Relaxed point defects in Cu2InGaTe2Se2 (C2)

Each is one defect in a periodic cell, named by the atoms that it adds and removes. Nearby atoms may have rearranged, and its site needn't be the most stable one. Unless it was free, the lattice is the bulk crystal's, which may come from another functional.

Cu in place of one Te atom (Cu13Ga6In6Se12Te11, charge -1), relaxed in r2SCAN+rVV10:
48
Lattice="4.1806 -5.8718 8.353 4.1806 5.8718 8.353 -8.3229 0 8.346" pbc="T T T"
In -0.941 0.15 4.073
Te 1.841 1.499 4.216
Cu 2.086 3.148 6.163
Ga 2.039 -2.689 6.331
Se 0.009 -1.341 6.328
Te -1.925 1.709 8.13
Te 1.943 1.608 8.238
Cu -0.06 -0.023 8.331
In -4.105 0.05 8.37
Cu 4.148 5.828 8.387
Te 2.219 -4.207 8.549
Cu -2.117 3.096 10.291
Cu 2.094 -2.481 10.428
Se 0.018 -1.294 10.386
Ga 2.194 3.055 10.376
Se 4.178 4.45 10.366
Ga -1.989 -2.718 10.486
Se 0.039 4.303 10.498
Se -4.087 -1.393 10.597
Se 4.214 -1.37 10.61
Cu 1.316 -3.96 12.321
Te -2.379 1.67 12.44
Te 6.267 1.657 12.54
Cu 0.38 5.584 12.478
Te -1.492 -4.235 12.609
Cu -4.381 0.017 12.581
Cu 4.285 0.039 12.582
In -0.064 0.125 12.639
Te 2.289 1.638 12.592
Ga 1.982 -2.649 14.121
Se -4.133 -1.447 14.512
Se 4.215 -1.395 14.5
Se 0.045 4.401 14.532
Cu -2.003 -2.667 14.629
Ga -2.095 3.121 14.606
Cu 2.189 3.168 14.661
Se -4.162 4.465 14.727
Se -0.038 -1.251 14.851
Te -2.217 -4.235 16.661
In -4.125 0.016 16.695
In 4.187 -0.024 16.71
Te 1.963 1.652 16.716
Cu -0.03 0.052 16.849
Te -1.943 1.714 16.815
Se 0.021 -1.432 18.735
Ga -2.077 -2.804 18.876
Cu -2.033 3.242 18.869
In 0.256 0.063 20.907

Cu in place of one Ga atom (Cu13Ga5In6Se12Te12, charge -2), relaxed in r2SCAN+rVV10:
48
Lattice="4.1806 -5.8718 8.353 4.1806 5.8718 8.353 -8.3229 0 8.346" pbc="T T T"
In 0.042 -0.024 4.079
Ga 2.083 -2.766 6.257
Se 0.027 -1.41 6.347
Cu 2.088 3.155 6.318
In -4.17 0.009 8.329
Cu 0.059 -0.025 8.323
In 4.068 0.07 8.335
Te 2.239 -4.256 8.401
Te -1.912 1.615 8.414
Te 1.918 1.704 8.383
Se 0.027 -1.411 10.325
Se 4.195 4.421 10.305
Ga -2.041 -2.748 10.436
Cu 2.105 -2.701 10.44
Cu -2.068 3.208 10.437
Cu 2.109 3.188 10.45
Se -4.121 -1.413 10.553
Se 4.187 -1.4 10.557
Se 0.032 4.401 10.571
Te 1.956 -4.257 12.475
Cu -4.166 -0.029 12.531
In 0.111 0.068 12.539
Te -2.212 1.62 12.462
Te 6.101 1.629 12.455
Te 2.276 1.687 12.508
Cu -0.007 5.81 12.496
Te -1.906 -4.225 12.59
Cu 4.132 -0.033 12.559
Te -6.073 1.669 12.595
Se -4.154 -1.432 14.496
Se 4.196 -1.42 14.535
Se 0.029 4.428 14.486
Ga 2.128 -2.767 14.616
Cu -2.053 -2.668 14.608
Ga -2.057 3.096 14.61
Cu 2.142 3.148 14.572
Se 0.051 -1.423 14.733
Se -4.124 4.453 14.74
Te -2.214 -4.211 16.633
Te 1.951 1.666 16.638
Cu 0.022 -0.025 16.698
Cu -4.125 5.832 16.73
In 4.156 -0.031 16.8
Te -1.924 1.621 16.762
Se 0.018 -1.423 18.675
Ga -2.075 -2.746 18.791
Cu -2.048 3.221 18.781
In 0.03 0.019 20.886

Cu in place of one Ga atom (Cu13Ga5In6Se12Te12, charge -1, atomic moments summing to 0.8 μB), relaxed in r2SCAN+rVV10:
48
Lattice="4.1806 -5.8718 8.353 4.1806 5.8718 8.353 -8.3229 0 8.346" pbc="T T T"
In 0.036 -0.004 4.11
Ga 2.087 -2.767 6.26
Cu 2.076 3.166 6.311
Se 0.024 -1.416 6.356
In -4.161 0.007 8.334
Cu 0.052 -0.02 8.317
In 4.08 0.064 8.337
Te 2.244 -4.258 8.405
Te -1.91 1.627 8.415
Te 1.913 1.708 8.392
Cu 4.194 5.82 8.392
Se 0.032 -1.415 10.311
Se 4.216 4.425 10.334
Ga -2.045 -2.751 10.423
Cu 2.109 -2.703 10.44
Cu -2.062 3.21 10.443
Cu 2.123 3.219 10.431
Se -4.122 -1.416 10.556
Se 4.185 -1.402 10.559
Se 0.03 4.409 10.575
Te 1.951 -4.254 12.473
Cu -4.159 -0.033 12.529
In 0.092 0.063 12.517
Te -2.216 1.628 12.463
Te 6.107 1.627 12.461
Te 2.285 1.691 12.487
Cu -0.002 5.811 12.499
Te -1.907 -4.232 12.583
Cu 4.133 -0.029 12.559
Te -6.065 1.668 12.599
Se -4.148 -1.431 14.497
Se 4.188 -1.416 14.53
Se 0.027 4.433 14.487
Ga 2.112 -2.765 14.611
Cu -2.053 -2.678 14.604
Ga -2.055 3.092 14.62
Cu 2.135 3.145 14.556
Se 0.036 -1.413 14.726
Se -4.129 4.442 14.756
Te -2.218 -4.223 16.637
Te 1.947 1.654 16.621
Cu 0.021 -0.033 16.698
In 4.16 -0.026 16.792
Te -1.921 1.617 16.769
Se 0.021 -1.425 18.673
Ga -2.076 -2.745 18.792
Cu -2.042 3.211 18.788
In 0.027 0.009 20.89

Cu in place of one In atom (Cu13Ga6In5Se12Te12, charge -2), loosely relaxed in r2SCAN+rVV10:
48
Lattice="4.1806 -5.8718 8.353 4.1806 5.8718 8.353 -8.3229 0 8.346" pbc="T T T"
In 0.011 0.005 4.173
Ga 2.211 -2.693 6.258
Cu 2.084 3.128 6.321
Se 0.047 -1.435 6.381
Cu 0.082 0 8.339
Te 2.121 1.512 8.285
Te 2.258 -4.224 8.411
In -4.158 0.036 8.355
Cu 4.17 -0.016 8.354
Te -1.878 1.635 8.4
Cu 4.181 5.827 8.354
Se 0.028 -1.423 10.315
Ga 2.108 3.045 10.333
Se 4.198 4.428 10.328
Ga -2.065 -2.747 10.432
Cu 2.171 -2.635 10.437
Se 4.19 -1.286 10.419
Cu -2.069 3.192 10.432
Se 0.045 4.45 10.544
Se -4.14 -1.412 10.566
Te 1.95 -4.22 12.458
Cu 4.175 -0.073 12.484
In 0.009 0.033 12.518
Te -2.236 1.654 12.476
Te 6.107 1.654 12.485
Cu 0.008 5.841 12.519
Te -1.919 -4.219 12.592
Cu -4.163 -0.059 12.575
Te 2.266 1.642 12.567
Te -6.083 1.653 12.561
Se 4.202 -1.43 14.495
Se 0.02 4.453 14.504
Ga 2.105 -2.742 14.615
Cu -2.131 -2.622 14.608
Se -4.149 -1.288 14.634
Cu 2.113 3.184 14.609
Se 0.021 -1.403 14.736
Ga -2.049 3.054 14.702
Se -4.131 4.438 14.72
Te -2.22 -4.208 16.638
Te 1.914 1.637 16.645
Cu -0.069 0.007 16.712
In 4.188 0.032 16.694
Te -2.089 1.529 16.757
Se 0.009 -1.429 18.671
Cu -2.017 3.133 18.733
Ga -2.165 -2.681 18.793
In 0.018 0.013 20.874

Cu in place of one In atom (Cu13Ga6In5Se12Te12, charge -1, atomic moments summing to 0.8 μB), relaxed in r2SCAN+rVV10:
48
Lattice="4.1806 -5.8718 8.353 4.1806 5.8718 8.353 -8.3229 0 8.346" pbc="T T T"
In 0.005 0.004 4.165
Ga 2.195 -2.691 6.267
Cu 2.091 3.131 6.307
Se 0.037 -1.429 6.383
In -4.164 0.035 8.35
Cu 0.095 0.003 8.325
Te 2.146 1.522 8.276
Te 2.253 -4.215 8.416
Cu 4.162 -0.038 8.374
Te -1.867 1.633 8.403
Cu 4.18 5.842 8.358
Se 0.038 -1.412 10.305
Ga 2.109 3.054 10.347
Se 4.197 4.43 10.319
Ga -2.067 -2.746 10.432
Cu 2.184 -2.621 10.437
Se 4.217 -1.289 10.442
Cu -2.067 3.19 10.433
Se -4.149 -1.416 10.562
Se 0.041 4.446 10.551
Te 1.95 -4.214 12.454
Cu 4.191 -0.068 12.494
In 0.011 0.029 12.523
Te -2.238 1.64 12.468
Te 6.114 1.663 12.491
Cu 0.012 5.839 12.525
Te -1.913 -4.216 12.593
Cu -4.159 -0.072 12.572
Te -6.082 1.639 12.563
Te 2.269 1.637 12.568
Se 4.209 -1.43 14.498
Se 0.001 4.438 14.506
Ga 2.109 -2.742 14.613
Cu -2.134 -2.619 14.602
Se -4.147 -1.287 14.639
Cu 2.106 3.192 14.6
Se 0.023 -1.409 14.738
Ga -2.089 3.056 14.682
Se -4.146 4.453 14.729
Te -2.218 -4.207 16.629
Te 1.896 1.645 16.633
Cu -0.078 0.007 16.712
In 4.179 0.026 16.699
Te -2.101 1.524 16.768
Se 0.016 -1.429 18.67
Cu -2.019 3.133 18.731
Ga -2.141 -2.706 18.789
In 0.02 0.018 20.871

Ga in place of one Se atom (Cu12Ga7In6Se11Te12, charge -1), relaxed in r2SCAN+rVV10:
48
Lattice="4.1806 -5.8718 8.353 4.1806 5.8718 8.353 -8.3229 0 8.346" pbc="T T T"
In 0.014 -0.284 4.034
Cu -4.15 -0.001 4.168
Te 2.155 1.646 4.307
Ga 2.055 -2.756 6.327
Cu 2.042 3.184 6.321
Se 0 -1.455 6.478
In -4.134 -0.005 8.338
Te 1.838 1.635 8.325
Te 2.304 -4.337 8.45
Cu -0.043 -0.066 8.397
In 4.093 0.078 8.377
Te -1.928 1.653 8.413
Ga 4.445 4.373 10.058
Ga 2.168 3.416 10.334
Se 0.097 -1.455 10.356
Ga -1.975 -2.751 10.47
Cu 2.156 -2.75 10.468
Cu -2.162 3.16 10.462
Se -4.008 -1.371 10.591
Se 4.186 -1.395 10.573
Se -0.106 4.45 10.577
Te 6.052 1.745 12.433
Te 2.024 -4.276 12.51
In 0.056 0.049 12.525
Cu 4.122 0.027 12.533
Te -2.251 1.6 12.478
Te 2.23 1.728 12.493
Te -1.914 -4.229 12.625
Cu -4.245 -0.002 12.591
Se -4.175 -1.425 14.546
Se 4.174 -1.37 14.502
Se 0.036 4.441 14.487
Ga 2.107 -2.759 14.585
Cu -2.061 -2.64 14.624
Ga -2.036 3.109 14.586
Cu 2.117 3.135 14.609
Se -4.145 4.418 14.642
Se 0.041 -1.398 14.736
Te -2.151 -4.191 16.673
Cu 0.032 -0.054 16.706
In 4.153 0.006 16.747
Te -1.894 1.603 16.724
Te 1.933 1.656 16.674
Se -0.023 -1.42 18.683
Cu -1.823 3.211 18.715
Ga -2.086 -2.767 18.887
In -0.024 0.085 20.833
Cu 0.173 0.016 24.79

Ga in place of one Se atom (Cu12Ga7In6Se11Te12, charge -3), relaxed in r2SCAN+rVV10:
48
Lattice="4.1806 -5.8718 8.353 4.1806 5.8718 8.353 -8.3229 0 8.346" pbc="T T T"
In 0.056 -0.376 3.865
Cu -4.119 0.007 4.153
Ga 1.967 -2.712 6.344
Cu 2.066 3.152 6.346
Se -0.078 -1.381 6.399
Te 2.283 -4.258 8.433
Cu -0.053 -0.052 8.376
In -4.196 0.022 8.364
In 4.113 0.074 8.364
Te -1.95 1.647 8.413
Te 1.854 1.615 8.361
Ga 4.485 4.422 9.882
Se 0.099 -1.442 10.336
Ga 2.344 3.382 10.424
Ga -1.997 -2.726 10.468
Cu 2.164 -2.732 10.499
Cu -2.131 3.179 10.462
Se -4.07 -1.389 10.592
Se 4.203 -1.382 10.577
Se -0.032 4.409 10.59
Te 2.084 -4.291 12.512
In 0.045 0.032 12.517
Te -2.243 1.625 12.498
Te 6.131 1.665 12.507
Te -1.912 -4.24 12.594
Cu -4.242 0.015 12.57
Cu 4.175 0.008 12.569
Te 2.23 1.65 12.551
Te -6.176 1.664 12.632
Se -4.199 -1.407 14.528
Se 4.203 -1.395 14.542
Se 0.021 4.454 14.506
Ga 2.094 -2.747 14.566
Cu -2.089 -2.617 14.559
Ga -2.054 3.11 14.645
Cu 2.092 3.138 14.613
Se 0.02 -1.391 14.72
Se -4.133 4.421 14.68
Te -2.198 -4.145 16.608
Cu 0.003 -0.019 16.672
Te 1.947 1.64 16.687
In 4.197 -0.001 16.784
Te -1.902 1.631 16.807
Se -0.028 -1.447 18.606
Ga -2.086 -2.788 18.842
Cu -1.92 3.209 18.86
In 0.006 -0.023 20.835
Cu 0.071 0.058 24.845

Ga in place of one Se atom (Cu12Ga7In6Se11Te12, charge -2, atomic moments summing to 0.6 μB), relaxed in r2SCAN+rVV10:
48
Lattice="4.1806 -5.8718 8.353 4.1806 5.8718 8.353 -8.3229 0 8.346" pbc="T T T"
In 0.026 -0.306 3.95
Cu -4.141 -0.002 4.161
Ga 2.012 -2.739 6.326
Cu 2.052 3.174 6.331
Se -0.031 -1.416 6.435
In -4.172 0.011 8.35
Te 1.843 1.621 8.335
Te 2.295 -4.295 8.43
Cu -0.048 -0.062 8.39
In 4.102 0.076 8.369
Te -1.94 1.647 8.411
Ga 4.465 4.396 9.985
Se 0.096 -1.449 10.348
Ga 2.257 3.389 10.373
Ga -1.991 -2.734 10.463
Cu 2.161 -2.745 10.478
Cu -2.144 3.169 10.456
Se -4.042 -1.377 10.591
Se 4.193 -1.39 10.575
Se -0.066 4.427 10.58
Te 2.043 -4.28 12.513
In 0.05 0.04 12.526
Cu 4.141 0.02 12.55
Te -2.247 1.612 12.484
Te 2.224 1.69 12.522
Te 6.092 1.698 12.464
Te -1.914 -4.232 12.603
Cu -4.245 0.007 12.584
Te -6.172 1.661 12.641
Se -4.19 -1.418 14.535
Se 4.185 -1.382 14.522
Se 0.027 4.447 14.498
Ga 2.103 -2.756 14.579
Cu -2.07 -2.627 14.587
Ga -2.045 3.107 14.613
Cu 2.108 3.142 14.61
Se 0.038 -1.397 14.733
Se -4.132 4.421 14.675
Te -2.174 -4.157 16.635
Cu 0.027 -0.042 16.698
Te 1.941 1.653 16.677
In 4.172 0.006 16.765
Te -1.89 1.609 16.755
Se -0.023 -1.427 18.661
Cu -1.863 3.195 18.775
Ga -2.083 -2.776 18.863
In -0.011 0.033 20.855
Cu 0.13 0.029 24.846

Ga in place of one Te atom (Cu12Ga7In6Se12Te11, charge -1), loosely relaxed in r2SCAN+rVV10:
48
Lattice="4.1806 -5.8718 8.353 4.1806 5.8718 8.353 -8.3229 0 8.346" pbc="T T T"
In -0.604 0.166 4.325
Te 2.022 1.556 4.258
Cu 2.125 3.186 6.22
Ga 2.082 -2.726 6.267
Se 0.043 -1.418 6.442
Cu -0.053 0.041 8.343
Te -1.946 1.719 8.283
Te 1.938 1.655 8.287
Te 2.288 -4.231 8.402
In 4.166 0.025 8.375
In -4.123 0.052 8.369
Cu 4.198 5.798 8.416
Cu 1.989 -2.52 10.265
Se -0.052 -1.266 10.359
Ga 2.192 3.112 10.433
Cu -2.098 3.158 10.378
Se 4.192 4.485 10.424
Ga -2.045 -2.709 10.471
Se 0.044 4.383 10.503
Se -4.133 -1.391 10.585
Se 4.138 -1.421 10.615
Ga 1.53 -4.043 12.059
Cu 0.029 5.762 12.423
Te -2.304 1.676 12.458
Te 6.158 1.658 12.469
Te -1.807 -4.213 12.637
Cu -4.274 0.018 12.562
Cu 4.214 0.003 12.563
Te 2.255 1.648 12.612
In -0.04 0.072 12.651
Ga 2.133 -2.869 14.222
Se -4.135 -1.417 14.513
Se 4.235 -1.408 14.509
Se 0.074 4.483 14.485
Ga -2.049 3.142 14.6
Cu -2.031 -2.633 14.665
Cu 2.148 3.178 14.67
Se 0.043 -1.379 14.799
Se -4.12 4.465 14.759
Te -2.219 -4.224 16.675
In 4.209 0.019 16.683
Te 1.951 1.641 16.712
Cu -0.006 -0.018 16.761
Te -1.913 1.671 16.774
Se -0.012 -1.432 18.713
Cu -2.06 3.227 18.793
Ga -2.098 -2.795 18.873
In 0.07 0.02 20.903

Ga in place of one Te atom (Cu12Ga7In6Se12Te11, charge -2, atomic moments summing to 0.6 μB), relaxed in r2SCAN+rVV10:
48
Lattice="4.1806 -5.8718 8.353 4.1806 5.8718 8.353 -8.3229 0 8.346" pbc="T T T"
In -0.574 0.237 4.293
Te 2.08 1.571 4.251
Cu 2.111 3.189 6.228
Ga 2.061 -2.722 6.253
Se 0.03 -1.394 6.416
Cu -0.056 0.029 8.342
Te 1.944 1.64 8.29
Te -1.945 1.723 8.327
Te 2.27 -4.182 8.404
In -4.116 0.054 8.364
Cu 4.162 5.834 8.411
Se -0.049 -1.293 10.35
Cu 2.016 -2.561 10.363
Ga 2.179 3.12 10.43
Cu -2.096 3.187 10.406
Se 4.176 4.503 10.408
Ga -2.043 -2.735 10.483
Se 0.048 4.404 10.531
Se -4.13 -1.398 10.58
Se 4.162 -1.411 10.588
Ga 1.56 -4.067 12.108
Te 6.09 1.684 12.443
Te -2.292 1.686 12.467
Cu 0.114 5.786 12.476
Te -1.837 -4.279 12.615
Cu -4.241 0.01 12.553
Cu 4.199 -0.025 12.566
In -0.047 0.051 12.637
Te 2.246 1.637 12.603
Ga 2.11 -2.936 14.234
Se -4.136 -1.424 14.5
Se 4.216 -1.422 14.516
Se 0.059 4.465 14.5
Cu -2.034 -2.665 14.622
Ga -2.065 3.155 14.611
Cu 2.152 3.176 14.661
Se 0.033 -1.399 14.787
Se -4.138 4.478 14.766
Te -2.217 -4.228 16.667
In -4.134 0.021 16.711
Cu 0.002 -0.022 16.742
In 4.236 0.007 16.686
Te 1.967 1.631 16.701
Te -1.901 1.676 16.767
Se -0.014 -1.41 18.711
Cu -2.075 3.249 18.77
Ga -2.08 -2.788 18.861
In 0.013 0.065 20.91

In in place of one Se atom (Cu12Ga6In7Se11Te12, charge +3), relaxed in r2SCAN+rVV10:
48
Lattice="4.1806 -5.8718 8.353 4.1806 5.8718 8.353 -8.3229 0 8.346" pbc="T T T"
In -0.038 -0.073 4.196
Cu 2.031 3.119 6.202
Ga 2.121 -2.755 6.29
Se 0.038 -1.44 6.444
In -4.086 -0.012 8.304
Te 1.891 1.659 8.28
Te 2.254 -4.287 8.435
Cu -0.035 -0.032 8.366
In 4.098 -0.017 8.378
Te -1.903 1.679 8.404
In 4.532 4.316 9.911
Se 0.06 -1.45 10.3
Ga -1.998 -2.805 10.431
Cu -2.163 3.2 10.419
Cu 2.107 -2.727 10.469
Ga 1.97 3.13 10.456
Se 4.158 -1.438 10.573
Se -3.985 -1.339 10.58
Se -0.062 4.438 10.577
Te -2.237 1.665 12.443
Te 1.91 -4.29 12.459
In -0.024 0.001 12.488
Cu 4.098 -0.042 12.509
Te -6.094 1.553 12.548
Te 6.017 1.683 12.475
Cu -0.041 5.819 12.527
Te -1.938 -4.252 12.597
Cu -4.127 -0.012 12.575
Te 2.224 1.657 12.591
Se -4.124 -1.428 14.515
Se 4.179 -1.43 14.464
Se 0.055 4.426 14.483
Ga 2.111 -2.76 14.577
Cu -2.059 -2.678 14.602
Ga -2.037 3.144 14.564
Cu 2.146 3.157 14.642
Se -4.205 4.375 14.605
Se 0.003 -1.428 14.713
Te -2.152 -4.254 16.631
Te 1.925 1.613 16.646
Cu -0.001 -0.067 16.668
In 4.156 -0.027 16.69
Te -1.968 1.649 16.721
Se -0.04 -1.434 18.633
Ga -2.109 -2.763 18.807
Cu -1.547 2.975 18.803
In -0.033 0.065 20.774
Cu 0.075 0.126 24.613

In in place of one Se atom (Cu12Ga6In7Se11Te12, charge -1), loosely relaxed in r2SCAN+rVV10:
48
Lattice="4.1806 -5.8718 8.353 4.1806 5.8718 8.353 -8.3229 0 8.346" pbc="T T T"
In 0.012 -0.236 4.083
Te 2.164 1.675 4.329
Ga 2.04 -2.746 6.322
Cu 2.028 3.196 6.348
Se -0.017 -1.462 6.489
In -4.141 -0.017 8.348
Te 1.816 1.616 8.323
Cu -0.056 -0.078 8.405
In 4.076 0.08 8.383
Te -1.933 1.646 8.414
Te 2.272 -4.311 8.45
In 4.546 4.371 9.957
Ga 2.103 3.402 10.342
Se 0.112 -1.449 10.365
Ga -1.946 -2.754 10.48
Cu 2.163 -2.744 10.487
Cu -2.196 3.145 10.461
Se -3.967 -1.366 10.608
Se 4.175 -1.389 10.579
Se -0.161 4.447 10.589
Te 2.01 -4.274 12.519
Cu 4.111 0.024 12.539
In 0.051 0.053 12.528
Te -2.258 1.602 12.486
Te 2.219 1.724 12.501
Te 6.064 1.714 12.451
Cu 0.019 5.867 12.527
Te -1.921 -4.229 12.634
Cu -4.253 0.003 12.604
Se 4.163 -1.373 14.507
Se 0.033 4.439 14.493
Ga 2.098 -2.763 14.59
Cu -2.066 -2.614 14.608
Se -4.189 -1.421 14.55
Ga -2.036 3.113 14.592
Cu 2.105 3.127 14.616
Se -4.148 4.421 14.641
Se 0.043 -1.4 14.727
Cu -4.02 -5.681 16.262
Te -2.118 -4.144 16.666
Cu 0.063 -0.078 16.7
Te -1.88 1.55 16.691
Te 1.936 1.66 16.685
In 4.142 -0.007 16.754
Se -0.04 -1.427 18.676
Cu -1.627 3.048 18.723
Ga -2.103 -2.758 18.904
In -0.019 0.067 20.823

In in place of one Se atom (Cu12Ga6In7Se11Te12, charge -2, atomic moments summing to 0.6 μB), relaxed in r2SCAN+rVV10:
48
Lattice="4.1806 -5.8718 8.353 4.1806 5.8718 8.353 -8.3229 0 8.346" pbc="T T T"
In 0.004 -0.309 4.021
Ga 2.002 -2.745 6.32
Cu 2.04 3.157 6.314
Se -0.062 -1.454 6.458
In -4.174 -0.016 8.338
Te 1.828 1.602 8.312
Te 2.288 -4.308 8.419
Cu -0.055 -0.075 8.381
In 4.087 0.062 8.36
Te -1.946 1.628 8.392
In 4.537 4.386 9.895
Se 0.117 -1.468 10.329
Ga -1.953 -2.767 10.448
Cu -2.197 3.134 10.44
Ga 2.157 3.382 10.368
Cu 2.171 -2.76 10.471
Se -3.991 -1.394 10.583
Se 4.184 -1.402 10.562
Se -0.146 4.416 10.576
Te 2.026 -4.297 12.497
In 0.048 0.022 12.496
Cu 4.129 0.003 12.536
Te -2.253 1.585 12.468
Te 2.214 1.675 12.503
Te 6.094 1.667 12.464
Cu 0.02 5.857 12.506
Te -1.934 -4.25 12.592
Cu -4.252 -0.01 12.571
Te -6.174 1.649 12.627
Cu -2.08 -2.612 14.545
Se -4.201 -1.427 14.525
Se 4.177 -1.402 14.501
Se 0.02 4.427 14.483
Ga 2.095 -2.777 14.56
Ga -2.047 3.084 14.59
Cu 2.083 3.111 14.596
Se -4.138 4.392 14.616
Se 0.04 -1.416 14.691
Te -2.146 -4.139 16.595
Cu 0.04 -0.081 16.651
In 4.169 -0.024 16.748
Te -1.88 1.552 16.713
Te 1.939 1.623 16.663
Se -0.055 -1.458 18.61
Ga -2.107 -2.797 18.848
Cu -1.687 3.052 18.763
In -0.013 0 20.795
Cu 0.137 0.135 24.638

In in place of one Te atom (Cu12Ga6In7Se12Te11, charge -1), relaxed in r2SCAN+rVV10:
48
Lattice="4.1806 -5.8718 8.353 4.1806 5.8718 8.353 -8.3229 0 8.346" pbc="T T T"
In -0.44 0.143 4.328
Te 2.123 1.574 4.262
Cu 2.152 3.182 6.244
Ga 2.13 -2.744 6.259
Se 0.1 -1.437 6.462
Te 1.961 1.644 8.299
Te -1.92 1.684 8.269
Te 2.336 -4.242 8.389
In -4.105 0.04 8.36
Cu -0.021 0.019 8.36
In 4.188 0.02 8.373
Cu 2.054 -2.411 10.122
Se -0.031 -1.277 10.375
Cu -2.086 3.123 10.361
Ga 2.229 3.11 10.438
Se 4.248 4.457 10.406
Ga -2.028 -2.732 10.47
Se 0.05 4.342 10.479
Se -4.105 -1.403 10.575
Se 4.192 -1.413 10.616
In 1.478 -4.165 11.953
Cu -0.236 5.609 12.442
Cu -4.213 -0.004 12.549
Te -2.258 1.658 12.452
Te 6.158 1.656 12.46
Te -1.889 -4.225 12.649
Cu 4.228 -0.007 12.576
Te 2.282 1.644 12.612
In -0.004 0.061 12.671
Ga 2.184 -2.865 14.22
Se -4.103 -1.42 14.511
Se 4.278 -1.404 14.525
Se 0.087 4.439 14.495
Ga -2.032 3.109 14.604
Cu -1.998 -2.629 14.676
Cu 2.197 3.179 14.658
Se 0.075 -1.394 14.81
Se -4.09 4.447 14.776
Te -2.189 -4.232 16.671
In 4.247 0.021 16.691
Te 1.995 1.639 16.701
Cu 0.045 -0.022 16.759
Te -1.875 1.64 16.768
Cu -4.08 5.788 16.766
Se 0.024 -1.439 18.705
Cu -2.012 3.201 18.774
Ga -2.05 -2.803 18.858
In 0.03 -0.015 20.912

In in place of one Cu atom (Cu11Ga6In7Se12Te12, charge +2), loosely relaxed in r2SCAN+rVV10:
48
Lattice="4.1806 -5.8718 8.353 4.1806 5.8718 8.353 -8.3229 0 8.346" pbc="T T T"
In 0.094 -0.029 4.137
Ga 2.096 -2.688 6.167
Cu 2.097 3.207 6.274
Se 0.021 -1.41 6.375
Te 2.26 -4.362 8.223
In -4.172 0.007 8.333
Cu -0.007 -0.004 8.307
Te 1.909 1.656 8.283
Te -1.934 1.643 8.43
Se -0.111 -1.313 10.34
Se 4.184 4.426 10.308
Ga -2.167 -2.79 10.447
In 2.093 -2.743 10.432
Ga 2.098 3.111 10.43
Cu -2.065 3.193 10.448
Se 4.314 -1.333 10.542
Se -4.176 -1.398 10.559
Se 0.025 4.439 10.561
Te 6.119 1.639 12.439
Cu -4.168 -0.031 12.526
Te -2.257 1.654 12.463
Cu -0.079 5.789 12.516
Te 1.93 -4.354 12.648
Te -1.911 -4.215 12.591
Cu 4.181 -0.013 12.561
In 0.008 0.116 12.627
Te -6.066 1.664 12.598
Te 2.282 1.655 12.583
Se -4.132 -1.421 14.478
Se 4.192 -1.417 14.499
Se 0.021 4.441 14.487
Cu -2.059 -2.672 14.608
Ga -2.056 3.119 14.607
Cu 2.112 3.209 14.594
Ga 2.107 -2.682 14.701
Se -4.128 4.444 14.73
Se 0.018 -1.408 14.751
Te -2.219 -4.217 16.621
In -4.146 0.108 16.6
Te 1.936 1.676 16.621
Cu 0.029 -0.024 16.703
In 4.087 -0.024 16.727
Te -1.88 1.649 16.748
Cu -4.069 5.792 16.705
Se 0.059 -1.405 18.665
Ga -1.951 -2.802 18.77
Cu -2.056 3.188 18.768
In 0.036 0.013 20.884

In in place of one Cu atom (Cu11Ga6In7Se12Te12, charge +1, atomic moments summing to 0.7 μB), relaxed in r2SCAN+rVV10:
48
Lattice="4.1806 -5.8718 8.353 4.1806 5.8718 8.353 -8.3229 0 8.346" pbc="T T T"
In 0.062 -0.011 4.144
Ga 2.111 -2.727 6.226
Cu 2.098 3.191 6.295
Se 0.027 -1.434 6.36
Te 2.252 -4.317 8.321
In -4.169 -0.007 8.321
Cu -0.025 -0.029 8.288
Te 1.921 1.605 8.294
Te -1.934 1.638 8.404
Se -0.391 -1.294 10.321
Se 4.149 4.432 10.31
Cu -1.995 3.146 10.449
Ga 2.098 3.086 10.432
Ga -2.327 -2.786 10.454
In 2.104 -2.399 10.467
Se 4.606 -1.285 10.549
Se 0.046 4.43 10.55
Se -4.316 -1.389 10.562
Cu -4.178 -0.04 12.54
Te 6.127 1.645 12.471
Te -2.261 1.652 12.485
Cu -0.065 5.807 12.488
Te 1.93 -4.333 12.572
Te -1.931 -4.223 12.581
Cu 4.214 -0.034 12.579
In -0.027 0.07 12.575
Te 2.275 1.601 12.569
Te -6.064 1.662 12.602
Se -4.127 -1.432 14.495
Se 4.183 -1.444 14.508
Se 0.022 4.446 14.464
Cu -2.056 -2.688 14.611
Ga -2.054 3.13 14.61
Cu 2.107 3.189 14.566
Ga 2.089 -2.727 14.653
Se 0.015 -1.421 14.729
Se -4.13 4.448 14.749
Te -2.196 -4.221 16.633
In -4.102 0.07 16.638
Te 1.928 1.673 16.615
Cu 0.041 -0.034 16.684
In 4.117 -0.007 16.717
Te -1.868 1.652 16.737
Cu -4.087 5.825 16.713
Se 0.191 -1.396 18.66
Ga -1.802 -2.794 18.764
Cu -2.145 3.156 18.769
In 0.036 -0.002 20.893
